Relaxed structures from a DFT study of Y on Zr's site in ZrSiO4 (I41/amd)

They can include metastable forms and reference structures, such as a clean host or a free molecule. Learned potentials proposed many of the starting structures, and made any amorphous part.

A periodic cell (O120Si30YZr29, charge -1), relaxed in DD-r2SCAN (25.7% exact exchange):
180
Lattice="-9.8774 3.2925 -8.9279 3.2925 9.8774 8.9279 9.8774 -3.2925 -8.9279" pbc="T T T"
O -0.003 1.108 -15.969
O 1.255 3.293 -14.361
O 1.208 -0.022 -13.807
Zr 3.288 0.003 -13.39
Si -0.001 3.292 -13.367
O -3.319 2.074 -12.957
O 3.316 2.075 -12.958
O -0.001 2.078 -12.296
O 0 4.507 -12.296
Si -3.3 3.292 -11.903
Si 3.298 3.292 -11.903
O 2.075 0 -11.485
O 4.495 -0.007 -11.479
O 2.084 6.585 -11.479
O -4.506 3.295 -10.83
O -2.086 3.292 -10.839
O 2.085 3.293 -10.838
O 4.505 3.29 -10.83
Si 3.281 -0.003 -10.417
Zr -6.588 3.293 -10.415
Zr -0.001 3.292 -10.413
Si 3.295 6.587 -10.415
O 6.562 -1.208 -10
O -0.004 1.21 -9.985
O 6.56 1.21 -10.001
O 0.002 5.375 -9.985
O -3.297 1.217 -9.357
O 3.27 1.21 -9.356
O -3.271 5.374 -9.356
O 3.296 5.368 -9.357
O 3.294 7.791 -9.347
Si 6.53 0.001 -8.928
Zr -3.294 3.299 -8.931
Zr 3.293 3.286 -8.931
Si 0.007 6.587 -8.926
O -7.788 3.282 -8.512
O -5.371 3.296 -8.501
O -1.212 3.292 -8.504
O 1.211 3.293 -8.504
O 5.37 3.289 -8.501
O 1.198 -0.004 -7.857
O 5.302 -0.001 -7.887
O -1.199 6.589 -7.857
O 1.216 6.58 -7.862
O 5.376 6.578 -7.863
O 7.692 0.002 -7.838
Zr 3.274 -0.004 -7.435
Si -6.585 3.291 -7.439
Si -0.001 3.292 -7.439
Si 6.584 3.294 -7.439
Zr -3.275 6.588 -7.435
Zr 3.295 6.567 -7.444
O -3.297 2.094 -7.022
O 3.287 2.076 -7.018
O -3.288 4.509 -7.017
O 3.296 4.491 -7.022
O 3.293 8.595 -6.992
O 6.574 -2.09 -6.367
O 0 2.081 -6.375
O 6.575 2.09 -6.366
O -6.576 4.495 -6.366
O -0.001 4.504 -6.375
O 6.589 4.507 -6.375
O 0.003 8.663 -6.378
Zr 6.594 0 -5.956
Si -3.296 3.3 -5.953
Si 3.294 3.285 -5.953
Zr -6.595 6.585 -5.956
Zr 6.584 6.585 -5.95
Si 3.291 9.823 -5.951
Zr 0.006 6.586 -5.948
O 2.075 -0.004 -5.522
O 4.499 -0.002 -5.532
O -4.5 6.587 -5.532
O -2.076 6.589 -5.522
O 2.081 6.563 -5.523
O 4.508 6.56 -5.523
O 8.621 0 -5.433
O -4.504 3.292 -4.885
O -2.083 3.295 -4.894
O 2.082 3.289 -4.894
O 4.503 3.293 -4.885
O 8.669 3.314 -4.879
O -2.083 9.872 -4.885
O 2.082 9.853 -4.878
Si 3.294 -0.003 -4.464
Zr -0.001 3.292 -4.466
Zr 6.588 3.289 -4.462
Si -3.295 6.588 -4.464
Si 3.295 6.574 -4.462
Zr 0 9.88 -4.464
O 0 1.207 -4.041
O 6.561 1.218 -4.03
O -0.001 5.378 -4.041
O 6.59 5.374 -4.04
O -6.56 7.803 -4.029
O 0.002 7.798 -4.049
O 6.579 7.796 -4.04
O -3.293 1.217 -3.394
O 3.292 1.208 -3.4
O -3.293 5.377 -3.4
O 3.292 5.368 -3.394
O 9.87 5.382 -3.4
O -3.301 7.798 -3.398
O 3.299 7.788 -3.4
Zr -3.294 3.295 -2.976
Zr 3.293 3.289 -2.976
Zr 9.88 3.293 -2.975
Si 0 6.591 -2.976
Si 6.584 6.585 -2.976
Zr -3.293 9.877 -2.976
Zr 3.289 9.876 -2.975
O -1.215 3.293 -2.582
O 1.214 3.292 -2.583
O 5.381 3.299 -2.551
O 7.802 3.292 -2.557
O -5.372 9.885 -2.553
O -1.214 9.87 -2.553
O 1.208 9.878 -2.551
O 1.218 -0.026 -1.922
O -1.219 6.61 -1.922
O 1.217 6.609 -1.921
O 5.374 6.579 -1.911
O 7.795 6.59 -1.911
Si 0 3.292 -1.512
Si 6.595 3.295 -1.489
Zr -3.29 6.584 -1.488
Zr 3.289 6.581 -1.489
Zr 9.88 6.589 -1.489
Si -0.003 9.876 -1.487
O 3.317 2.082 -1.073
O 3.314 4.501 -1.072
O 9.877 4.503 -1.066
O -3.299 8.668 -1.066
O 3.292 8.667 -1.066
O -3.288 11.087 -1.066
O 0 2.037 -0.518
O -0.001 4.548 -0.518
O 6.609 4.509 -0.428
O -0.002 8.671 -0.42
O 6.56 8.661 -0.428
Zr -0.001 0.009 0.005
Si 3.346 3.291 -0.001
Zr 0 6.576 0.005
Zr 6.584 6.585 -0.001
Si -3.293 9.877 -0.001
Si 3.285 9.875 0.002
O -2.091 6.595 0.416
O 2.09 6.595 0.415
O 4.506 6.58 0.424
O 8.663 6.59 0.424
O 11.079 6.575 0.415
O 4.575 3.293 1.041
O 2.184 3.29 1.09
O -2.084 9.884 1.065
O 2.075 9.882 1.066
Y -0.001 3.292 1.488
Si 3.293 6.585 1.488
Si 9.876 6.584 1.488
Zr -0.004 9.895 1.484
O 6.591 5.376 1.912
O 0.002 5.477 1.887
O 6.578 7.794 1.912
O -0.001 7.868 1.936
O 3.289 7.799 2.55
O 3.303 5.383 2.561
O -3.298 11.955 2.553
Si 0 6.639 2.977
Si 6.584 6.585 2.977
Zr 3.285 9.877 2.98
O -1.217 9.902 3.405
O 1.21 9.9 3.405
O 5.375 6.59 4.043
O 1.21 6.61 4.05
Zr 3.291 6.582 4.464
Si -0.003 9.888 4.465
O 3.289 8.665 4.879
O 6.592 8.664 5.529
Si 3.292 9.871 5.952
O 2.074 9.854 7.007

A periodic cell (O120Si30YZr29, charge -1), relaxed in r2SCAN:
180
Lattice="-9.9343 3.3114 -8.9818 3.3114 9.9343 8.9818 9.9343 -3.3114 -8.9818" pbc="T T T"
O -0.003 1.117 -16.065
O 1.262 3.312 -14.451
O 1.216 -0.021 -13.89
Zr 3.307 0.003 -13.47
Si -0.001 3.311 -13.448
O -3.337 2.085 -13.036
O 3.334 2.086 -13.037
O -0.001 2.089 -12.371
O 0 4.534 -12.371
Si -3.318 3.311 -11.975
Si 3.317 3.311 -11.975
O 2.086 0 -11.554
O 4.522 -0.007 -11.549
O 2.095 6.623 -11.549
O -4.533 3.314 -10.895
O -2.097 3.311 -10.904
O 2.096 3.312 -10.903
O 4.531 3.309 -10.895
Si 3.3 -0.003 -10.479
Zr -6.626 3.312 -10.478
Zr -0.001 3.311 -10.476
Si 3.314 6.625 -10.478
O 6.601 -1.216 -10.061
O 6.598 1.218 -10.062
O -0.003 1.218 -10.046
O 0.002 5.405 -10.046
O -3.316 1.224 -9.413
O 3.289 1.219 -9.412
O -3.29 5.404 -9.412
O 3.315 5.398 -9.413
O 3.313 7.838 -9.403
Si 6.569 0.001 -8.982
Zr -3.313 3.318 -8.985
Zr 3.312 3.305 -8.985
Si 0.006 6.625 -8.98
O -7.834 3.301 -8.564
O -5.401 3.315 -8.553
O -1.22 3.311 -8.556
O 1.218 3.312 -8.556
O 5.4 3.308 -8.553
O 1.207 -0.004 -7.905
O 5.332 -0.001 -7.934
O 7.739 0.002 -7.886
O -1.208 6.627 -7.904
O 1.224 6.618 -7.909
O 5.406 6.616 -7.91
Zr 3.294 -0.003 -7.48
Si -6.623 3.31 -7.484
Si -0.001 3.311 -7.484
Si 6.622 3.313 -7.484
Zr -3.295 6.626 -7.48
Zr 3.314 6.606 -7.489
O -3.316 2.104 -7.064
O 3.306 2.087 -7.06
O -3.307 4.536 -7.06
O 3.315 4.519 -7.064
O 3.312 8.644 -7.035
O 6.612 -2.101 -6.405
O 0 2.092 -6.413
O 6.613 2.101 -6.404
O -6.614 4.522 -6.404
O -0.001 4.53 -6.413
O 6.627 4.534 -6.413
O 0.003 8.712 -6.416
Zr 6.633 0 -5.992
Si -3.314 3.318 -5.989
Si 3.313 3.304 -5.989
Zr -6.634 6.623 -5.992
Zr 0.006 6.624 -5.984
Zr 6.622 6.623 -5.986
Si 3.31 9.881 -5.987
O 2.087 -0.004 -5.556
O 4.526 -0.002 -5.566
O -4.527 6.625 -5.566
O -2.088 6.626 -5.556
O 2.092 6.601 -5.557
O 4.535 6.598 -5.557
O 8.671 -0.001 -5.469
O -4.531 3.311 -4.914
O -2.094 3.314 -4.923
O 2.093 3.309 -4.923
O 4.53 3.312 -4.914
O 8.718 3.333 -4.908
O -2.094 9.929 -4.914
O 2.093 9.91 -4.907
Si 3.313 -0.003 -4.491
Zr -0.001 3.311 -4.493
Zr 6.626 3.308 -4.489
Si -3.314 6.626 -4.491
Si 3.314 6.612 -4.489
Zr 0 9.937 -4.49
O 0 1.215 -4.065
O 6.599 1.225 -4.055
O -0.001 5.408 -4.065
O 6.628 5.404 -4.065
O -6.599 7.849 -4.054
O 0.002 7.843 -4.074
O 6.617 7.841 -4.065
O -3.312 1.225 -3.414
O 3.311 1.216 -3.42
O -3.312 5.407 -3.42
O 3.311 5.398 -3.414
O 9.927 5.412 -3.42
O -3.32 7.844 -3.418
O 3.318 7.834 -3.42
Zr -3.313 3.314 -2.994
Zr 3.312 3.308 -2.994
Zr 9.937 3.312 -2.993
Si -0.001 6.629 -2.994
Si 6.622 6.623 -2.994
Zr -3.312 9.934 -2.994
Zr 3.308 9.933 -2.993
O -1.223 3.312 -2.598
O 1.222 3.311 -2.598
O 5.411 3.318 -2.567
O 7.847 3.311 -2.573
O -5.402 9.942 -2.569
O -1.222 9.926 -2.569
O 1.215 9.934 -2.567
O 1.226 -0.025 -1.933
O -1.227 6.648 -1.933
O 1.225 6.646 -1.932
O 5.404 6.617 -1.922
O 7.841 6.628 -1.922
Si -0.001 3.311 -1.521
Si 6.633 3.314 -1.498
Zr -3.309 6.622 -1.497
Zr 3.308 6.619 -1.498
Zr 9.937 6.627 -1.498
Si -0.003 9.932 -1.496
O 3.335 2.093 -1.08
O 3.332 4.527 -1.079
O 9.933 4.53 -1.073
O -3.318 8.717 -1.073
O 3.311 8.716 -1.073
O -3.306 11.152 -1.073
O 0 2.049 -0.518
O -0.001 4.574 -0.518
O 6.647 4.535 -0.43
O -0.002 8.719 -0.421
O 6.598 8.71 -0.43
Zr -0.001 0.01 0.005
Si 3.365 3.31 0
Zr 0 6.613 0.005
Zr 6.622 6.623 -0.001
Si -3.312 9.934 -0.001
Si 3.304 9.932 0.002
O -2.102 6.633 0.418
O 2.101 6.632 0.417
O 4.533 6.618 0.426
O 8.712 6.628 0.426
O 11.144 6.613 0.417
O 4.601 3.312 1.048
O 2.194 3.309 1.096
O -2.095 9.941 1.072
O 2.087 9.939 1.073
Y -0.001 3.311 1.497
Si 3.312 6.623 1.497
Si 9.933 6.622 1.497
Zr -0.004 9.951 1.493
O 6.629 5.406 1.923
O 0.002 5.506 1.899
O 6.616 7.839 1.923
O -0.001 7.913 1.947
O 3.321 5.412 2.577
O 3.307 7.845 2.566
O -3.317 12.024 2.569
Si 6.622 6.623 2.995
Si 0 6.677 2.995
Zr 3.305 9.933 2.998
O -1.224 9.959 3.425
O 1.218 9.957 3.425
O 1.218 6.647 4.075
O 5.405 6.628 4.068
Zr 3.31 6.62 4.491
Si -0.003 9.945 4.492
O 3.308 8.714 4.908
O 6.63 8.713 5.563
Si 3.311 9.928 5.988
O 2.086 9.911 7.05

A periodic cell (O120Si30YZr29, charge +1, net moment 2 μB), relaxed in HSEsol:
180
Lattice="-9.8606 3.2869 -8.9047 3.2869 9.8606 8.9047 9.8606 -3.2869 -8.9047" pbc="T T T"
O 0.012 1.109 -15.926
O 1.236 3.28 -14.302
O 1.203 -0.032 -13.754
Zr 3.28 -0.017 -13.35
Si -0.034 3.283 -13.305
O -3.303 2.074 -12.923
O 3.294 2.067 -12.901
O -0.03 2.068 -12.242
O -0.018 4.498 -12.244
Si -3.31 3.299 -11.871
Si 3.273 3.283 -11.837
O 2.064 -0.013 -11.454
O 4.484 -0.012 -11.461
O 2.08 6.576 -11.459
O -4.514 3.286 -10.791
O -2.111 3.335 -10.78
O 2.059 3.284 -10.785
O 4.483 3.283 -10.778
Si 3.276 -0.001 -10.389
Zr -6.59 3.257 -10.404
Zr -0.015 3.282 -10.372
Si 3.29 6.574 -10.388
O 6.566 -1.205 -9.98
O -0.016 1.197 -9.961
O 6.558 1.212 -9.995
O 0.015 5.364 -9.964
O -3.297 1.218 -9.317
O 3.271 1.209 -9.324
O -3.389 5.416 -9.315
O 3.288 5.36 -9.324
O 3.294 7.782 -9.317
Si 6.547 0.008 -8.91
Zr -3.312 3.261 -8.901
Zr 3.277 3.28 -8.898
Si 0.039 6.577 -8.909
Zr 3.287 9.85 -8.896
O -7.784 3.288 -8.494
O -5.373 3.304 -8.486
O -1.231 3.297 -8.492
O 1.197 3.28 -8.488
O 5.359 3.282 -8.488
O 5.328 -0.004 -7.851
O 1.197 -0.023 -7.833
O 7.739 0.044 -7.84
O -1.175 6.561 -7.835
O 1.23 6.575 -7.825
O 5.373 6.563 -7.829
Zr 3.278 -0.005 -7.423
Si -6.582 3.297 -7.413
Si -0.015 3.284 -7.427
Si 6.566 3.287 -7.418
Zr -3.171 6.608 -7.39
Zr 3.305 6.552 -7.425
O -3.306 2.098 -7.012
O 3.285 2.065 -7.017
O -3.264 4.515 -7.017
O 3.297 4.485 -7.019
O 3.285 8.583 -6.989
O -0.018 2.068 -6.363
O -0.009 4.495 -6.359
O 6.584 -2.083 -6.339
O 6.565 2.084 -6.343
O -6.567 4.504 -6.33
O 6.579 4.499 -6.349
O 0.001 8.641 -6.341
Si 3.292 3.275 -5.954
Zr 6.578 0.003 -5.947
Si -3.297 3.31 -5.941
Zr 0.034 6.57 -5.927
Zr 6.577 6.574 -5.935
Si 3.285 9.799 -5.929
Zr -6.623 6.558 -5.823
O -4.507 6.58 -5.58
O 2.07 -0.018 -5.529
O 4.495 -0.023 -5.536
O 2.08 6.537 -5.513
O -2.069 6.595 -5.503
O 4.504 6.562 -5.506
O 8.607 0 -5.438
O -4.507 3.299 -4.872
O -2.088 3.289 -4.877
O 2.075 3.284 -4.9
O 4.499 3.281 -4.88
O 8.656 3.291 -4.86
O -2.073 9.849 -4.861
O 2.077 9.827 -4.853
Si 3.288 -0.021 -4.467
Zr -0.014 3.266 -4.498
Zr 6.58 3.283 -4.465
Si -3.316 6.579 -4.466
Si 3.289 6.556 -4.446
Zr 0.003 9.87 -4.445
O -0.002 1.2 -4.05
O 6.532 1.221 -4.032
O -0.042 5.343 -4.047
O 6.597 5.358 -4.032
O -6.563 7.781 -4.002
O 0.042 7.77 -4.009
O 6.569 7.779 -4.039
O -3.288 1.216 -3.378
O 3.294 1.194 -3.41
O 3.29 5.349 -3.377
O -3.317 5.367 -3.402
O 9.858 5.365 -3.383
O -3.335 7.784 -3.394
O 3.249 7.754 -3.356
Zr -3.304 3.286 -2.975
Zr 3.291 3.267 -3.025
Zr 9.871 3.286 -2.962
Si -0.064 6.54 -2.976
Si 6.589 6.572 -2.969
Zr -3.291 9.853 -2.967
Zr 3.28 9.854 -2.959
O -1.219 3.277 -2.589
O 1.221 3.258 -2.638
O 5.354 3.339 -2.559
O -5.363 9.866 -2.556
O 7.785 3.259 -2.538
O -1.216 9.852 -2.55
O 1.206 9.87 -2.549
O 1.205 -0.014 -1.907
O 1.163 6.442 -1.874
O -1.247 6.618 -1.898
O 5.375 6.562 -1.897
O 7.793 6.594 -1.896
Si 0.022 3.244 -1.581
Si 6.562 3.363 -1.504
Zr -3.313 6.572 -1.485
Zr 3.33 6.555 -1.477
Zr 9.867 6.583 -1.481
Si -0.005 9.875 -1.488
O 3.229 2.049 -1.142
O 3.294 4.478 -1.099
O 9.873 4.499 -1.069
O -3.29 8.644 -1.071
O 3.267 8.63 -1.066
O -3.285 11.061 -1.067
O 0.155 4.618 -0.661
O 0.03 2.105 -0.473
O 6.658 4.535 -0.414
O 6.558 8.649 -0.416
O 0.019 8.665 -0.416
Si 3.33 3.24 -0.085
Zr 6.595 6.597 0.007
Zr -0.023 6.659 0.047
Si 3.274 9.844 0.005
Si -3.282 9.851 0.002
O 4.505 6.537 0.412
O -2.085 6.578 0.414
O 2.086 6.567 0.407
O 8.659 6.576 0.425
O 11.074 6.565 0.416
O 4.735 3.077 0.759
O 2.313 3.3 1.136
O -2.069 9.858 1.068
O 2.065 9.852 1.076
Y 0.038 3.263 1.532
Si 3.292 6.543 1.486
Si 9.871 6.57 1.494
Zr -0.001 9.892 1.504
O 0 5.453 1.844
O 6.576 5.365 1.908
O -0.006 7.842 1.925
O 6.574 7.778 1.897
O 3.338 5.327 2.556
O 3.281 7.757 2.554
O -3.295 11.941 2.554
Si 0.001 6.604 2.969
Si 6.577 6.579 2.977
Zr 3.283 9.842 2.963
O -1.212 9.885 3.388
O 1.207 9.878 3.387
O 1.216 6.561 4.034
O 5.365 6.581 4.041
Zr 3.294 6.575 4.457
Si -0.002 9.868 4.458
O 3.276 8.643 4.86
O 6.571 8.637 5.518
Si 3.28 9.854 5.931
O 2.075 9.864 7.006

A periodic cell (O120Si30YZr29, net moment 1 μB), relaxed in HSEsol:
180
Lattice="-9.8606 3.2869 -8.9047 3.2869 9.8606 8.9047 9.8606 -3.2869 -8.9047" pbc="T T T"
O 0.01 1.119 -15.932
O 1.234 3.282 -14.311
O 1.209 -0.01 -13.76
Zr 3.283 -0.014 -13.349
Si -0.035 3.288 -13.317
O -3.304 2.074 -12.919
O 3.299 2.07 -12.899
O -0.029 2.076 -12.245
O -0.014 4.501 -12.248
Si -3.309 3.297 -11.868
Si 3.284 3.285 -11.832
O 2.068 0.001 -11.458
O 4.487 -0.011 -11.459
O 2.08 6.577 -11.454
O -4.513 3.283 -10.789
O -2.108 3.333 -10.778
O 2.066 3.285 -10.781
O 4.495 3.284 -10.775
Si 3.276 0.004 -10.389
Zr -6.592 3.259 -10.403
Zr -0.01 3.285 -10.373
Si 3.292 6.576 -10.386
O 6.556 -1.207 -9.982
O -0.015 1.208 -9.96
O 6.554 1.209 -9.987
O 0.015 5.364 -9.963
O -3.292 1.207 -9.324
O 3.267 1.214 -9.323
O -3.389 5.41 -9.314
O 3.291 5.358 -9.324
O 3.294 7.78 -9.313
Zr 9.861 -3.282 -8.9
Si 6.532 0.002 -8.906
Zr -3.307 3.247 -8.898
Zr 3.285 3.283 -8.894
Si 0.037 6.577 -8.906
O -7.777 3.285 -8.495
O -5.368 3.301 -8.484
O -1.226 3.3 -8.486
O 1.199 3.286 -8.482
O 5.364 3.283 -8.484
O 5.305 0 -7.857
O 1.197 -0.01 -7.829
O 7.701 0.002 -7.815
O -1.178 6.558 -7.835
O 1.229 6.574 -7.826
O 5.373 6.56 -7.835
Zr 3.272 -0.003 -7.42
Si -6.579 3.298 -7.413
Si -0.012 3.288 -7.416
Si 6.578 3.286 -7.421
Zr -3.173 6.602 -7.389
Zr 3.304 6.561 -7.425
O -3.299 2.087 -7.012
O 3.281 2.069 -7.011
O -3.264 4.506 -7.016
O 3.29 4.488 -7.014
O 3.293 8.587 -6.983
O -0.016 2.074 -6.352
O 6.586 4.497 -6.351
O -0.002 8.641 -6.355
O 6.567 -2.087 -6.337
O 6.568 2.084 -6.342
O -6.559 4.504 -6.33
O -0.008 4.5 -6.348
Zr 6.577 -0.002 -5.945
Si -3.291 3.299 -5.941
Si 3.287 3.28 -5.948
Zr 0.035 6.573 -5.916
Zr 6.579 6.572 -5.938
Si 3.289 9.813 -5.934
Zr -6.635 6.56 -5.821
O -4.509 6.58 -5.578
O 2.068 -0.016 -5.524
O 4.491 -0.018 -5.534
O -2.073 6.581 -5.507
O 2.088 6.559 -5.516
O 4.511 6.551 -5.518
O 8.598 0.006 -5.436
O -4.503 3.291 -4.872
O -2.084 3.291 -4.873
O 2.072 3.284 -4.889
O 4.494 3.287 -4.876
O 2.079 9.837 -4.858
O -2.077 9.853 -4.864
O 8.655 3.302 -4.85
Si 3.286 -0.016 -4.463
Zr -0.011 3.283 -4.459
Zr 6.576 3.283 -4.463
Si -3.315 6.575 -4.466
Si 3.301 6.569 -4.451
Zr 0.003 9.865 -4.449
O 0 1.203 -4.042
O 6.528 1.223 -4.026
O 0.005 5.369 -4.039
O 6.592 5.358 -4.033
O -6.563 7.784 -3.997
O 0.009 7.785 -4.044
O 6.566 7.78 -4.041
O -3.286 1.215 -3.38
O 3.289 1.198 -3.405
O -3.32 5.365 -3.401
O 3.284 5.36 -3.384
O 9.851 5.367 -3.381
O -3.325 7.782 -3.396
O 3.302 7.779 -3.382
Zr -3.291 3.286 -2.971
Zr 3.265 3.28 -3.015
Zr 9.868 3.288 -2.962
Si 0.002 6.579 -2.966
Si 6.577 6.573 -2.968
Zr -3.286 9.852 -2.969
Zr 3.282 9.858 -2.964
O -1.218 3.288 -2.578
O 1.205 3.292 -2.604
O 5.345 3.337 -2.556
O -1.213 9.845 -2.552
O -5.362 9.867 -2.555
O 7.779 3.257 -2.535
O 1.207 9.855 -2.549
O 1.212 -0.041 -1.915
O -1.22 6.59 -1.914
O 1.218 6.6 -1.904
O 5.367 6.563 -1.897
O 7.788 6.594 -1.9
Si 0.004 3.287 -1.515
Si 6.554 3.358 -1.502
Zr -3.284 6.567 -1.484
Zr 3.285 6.572 -1.487
Zr 9.864 6.583 -1.483
Si -0.004 9.846 -1.483
O 3.228 2.052 -1.139
O 3.293 4.485 -1.1
O 9.866 4.499 -1.067
O -3.287 8.643 -1.074
O 3.288 8.645 -1.068
O -3.281 11.059 -1.071
O 0.036 2.037 -0.508
O 0.029 4.535 -0.505
O 6.655 4.531 -0.414
O -0.001 8.647 -0.406
O 6.55 8.653 -0.418
Si 3.329 3.247 -0.087
Zr 0.005 6.562 0.008
Zr 6.581 6.597 -0.002
Si -3.281 9.849 -0.001
Si 3.277 9.853 0.004
O 4.505 6.54 0.415
O -2.079 6.576 0.406
O 2.091 6.559 0.414
O 8.65 6.581 0.42
O 11.067 6.567 0.412
O 4.734 3.076 0.756
O 2.321 3.302 1.139
O -2.073 9.864 1.069
O 2.069 9.855 1.074
Y 0.016 3.285 1.475
Si 3.296 6.545 1.489
Si 9.863 6.573 1.487
Zr -0.002 9.863 1.49
O 6.575 5.363 1.908
O 0.011 5.451 1.881
O -0.002 7.84 1.926
O 6.567 7.779 1.896
O 3.339 5.331 2.565
O 3.282 7.761 2.554
O -3.295 11.942 2.555
Si 0.003 6.615 2.976
Si 6.574 6.579 2.974
Zr 3.279 9.852 2.967
O -1.214 9.882 3.388
O 1.208 9.874 3.389
O 1.215 6.579 4.05
O 5.364 6.581 4.042
Zr 3.291 6.58 4.459
Si -0.003 9.867 4.456
O 3.276 8.646 4.856
O 6.577 8.638 5.517
Si 3.281 9.853 5.933
O 2.069 9.844 6.998

A periodic cell (O120Si30YZr29, charge -1), relaxed in HSEsol:
180
Lattice="-9.8606 3.2869 -8.9047 3.2869 9.8606 8.9047 9.8606 -3.2869 -8.9047" pbc="T T T"
O -0.003 1.11 -15.935
O 1.256 3.287 -14.33
O 1.207 -0.021 -13.764
Zr 3.283 0.003 -13.355
Si -0.001 3.287 -13.332
O -3.314 2.069 -12.93
O 3.311 2.07 -12.931
O -0.001 2.073 -12.258
O 0 4.501 -12.258
Si -3.294 3.287 -11.872
Si 3.293 3.287 -11.872
O 2.07 0.001 -11.462
O 4.489 -0.008 -11.456
O 2.079 6.573 -11.457
O -4.499 3.29 -10.795
O -2.081 3.287 -10.803
O 2.08 3.287 -10.803
O 4.498 3.284 -10.795
Si 3.277 -0.003 -10.389
Zr -6.577 3.287 -10.388
Zr -0.001 3.287 -10.386
Si 3.289 6.575 -10.388
O 6.552 -1.208 -9.981
O -0.004 1.209 -9.966
O 6.549 1.21 -9.982
O 0.002 5.364 -9.966
O -3.291 1.217 -9.326
O 3.265 1.21 -9.324
O -3.266 5.364 -9.324
O 3.29 5.357 -9.326
O 3.288 7.779 -9.316
Si 6.521 0.001 -8.905
Zr -3.288 3.294 -8.908
Zr 3.287 3.28 -8.908
Si 0.007 6.576 -8.903
O -7.776 3.276 -8.497
O -5.361 3.29 -8.486
O -1.211 3.286 -8.489
O 1.21 3.287 -8.489
O 5.36 3.283 -8.486
O 5.293 -0.001 -7.857
O 1.198 -0.005 -7.83
O 7.683 0.002 -7.81
O -1.199 6.578 -7.83
O 1.216 6.569 -7.834
O 5.365 6.567 -7.835
Zr 3.269 -0.004 -7.415
Si -6.574 3.286 -7.419
Si -0.001 3.287 -7.42
Si 6.573 3.288 -7.419
Zr -3.27 6.577 -7.415
Zr 3.29 6.556 -7.425
O -3.292 2.089 -7.011
O 3.282 2.071 -7.006
O -3.283 4.503 -7.006
O 3.291 4.485 -7.011
O 3.287 8.581 -6.983
O 0 2.076 -6.351
O -0.001 4.497 -6.351
O 6.578 4.5 -6.351
O 0.003 8.647 -6.354
O 6.562 -2.085 -6.343
O 6.563 2.085 -6.342
O -6.564 4.489 -6.342
Zr 6.581 0 -5.94
Si -3.29 3.294 -5.937
Si 3.289 3.28 -5.937
Zr -6.582 6.573 -5.94
Zr 0.006 6.575 -5.933
Zr 6.573 6.574 -5.935
Si 3.285 9.808 -5.936
O 2.07 -0.004 -5.514
O 4.492 -0.002 -5.524
O 4.502 6.55 -5.517
O -4.493 6.575 -5.524
O -2.071 6.577 -5.514
O 2.077 6.552 -5.517
O 8.604 0 -5.425
O -4.498 3.286 -4.864
O -2.078 3.29 -4.874
O 2.077 3.284 -4.874
O 4.497 3.287 -4.865
O 8.652 3.308 -4.859
O 2.077 9.836 -4.858
O -2.078 9.855 -4.865
Si 3.288 -0.003 -4.452
Zr -0.001 3.287 -4.454
Zr 6.577 3.284 -4.45
Si -3.289 6.576 -4.452
Si 3.289 6.564 -4.451
Zr 0 9.863 -4.452
O 0 1.206 -4.037
O 6.548 1.217 -4.027
O -0.001 5.367 -4.037
O 6.578 5.364 -4.037
O -6.548 7.791 -4.026
O 0.002 7.786 -4.046
O 6.568 7.784 -4.037
O -3.287 1.216 -3.378
O 3.285 1.208 -3.383
O -3.287 5.366 -3.383
O 3.286 5.358 -3.378
O 9.853 5.371 -3.384
O -3.295 7.786 -3.382
O 3.294 7.777 -3.384
Zr -3.288 3.29 -2.968
Zr 3.287 3.284 -2.968
Zr 9.863 3.287 -2.967
Si 0 6.58 -2.968
Si 6.573 6.574 -2.968
Zr -3.287 9.861 -2.968
Zr 3.284 9.86 -2.967
O -1.215 3.287 -2.582
O 1.213 3.286 -2.582
O 5.37 3.294 -2.551
O 7.789 3.286 -2.557
O -5.362 9.868 -2.553
O -1.213 9.853 -2.553
O 1.207 9.861 -2.552
O 1.217 -0.026 -1.91
O -1.218 6.6 -1.91
O 1.217 6.598 -1.909
O 5.363 6.569 -1.898
O 7.783 6.579 -1.898
Si -0.001 3.287 -1.508
Si 6.583 3.29 -1.485
Zr -3.285 6.573 -1.484
Zr 3.284 6.57 -1.485
Zr 9.863 6.577 -1.485
Si -0.003 9.859 -1.483
O 3.31 2.077 -1.077
O 3.308 4.494 -1.076
O 9.859 4.497 -1.071
O -3.293 8.652 -1.071
O 3.287 8.65 -1.071
O -3.281 11.07 -1.071
O 0 2.031 -0.51
O -0.001 4.543 -0.51
O 6.597 4.502 -0.419
O 6.549 8.645 -0.419
O -0.002 8.655 -0.411
Zr -0.001 0.008 0.004
Si 3.339 3.286 0
Zr 0 6.566 0.004
Zr 6.573 6.574 -0.001
Si -3.287 9.861 -0.001
Si 3.279 9.858 0.001
O -2.085 6.585 0.407
O 2.084 6.584 0.407
O 4.5 6.569 0.416
O 8.647 6.579 0.416
O 11.062 6.564 0.407
O 4.566 3.288 1.047
O 2.177 3.285 1.094
O -2.079 9.867 1.07
O 2.07 9.865 1.071
Y -0.001 3.287 1.485
Si 3.287 6.574 1.484
Si 9.859 6.574 1.484
Zr -0.004 9.878 1.48
O 6.58 5.366 1.899
O 0.002 5.464 1.875
O 6.566 7.782 1.899
O -0.002 7.854 1.922
O 3.297 5.372 2.562
O 3.283 7.787 2.551
O -3.292 11.934 2.553
Si 0 6.626 2.969
Si 6.573 6.574 2.97
Zr 3.28 9.86 2.972
O -1.216 9.884 3.388
O 1.209 9.882 3.388
O 1.209 6.598 4.046
O 5.364 6.58 4.04
Zr 3.286 6.571 4.453
Si -0.003 9.87 4.454
O 3.283 8.648 4.859
O 6.581 8.648 5.523
Si 3.286 9.854 5.937
O 2.069 9.836 6.996
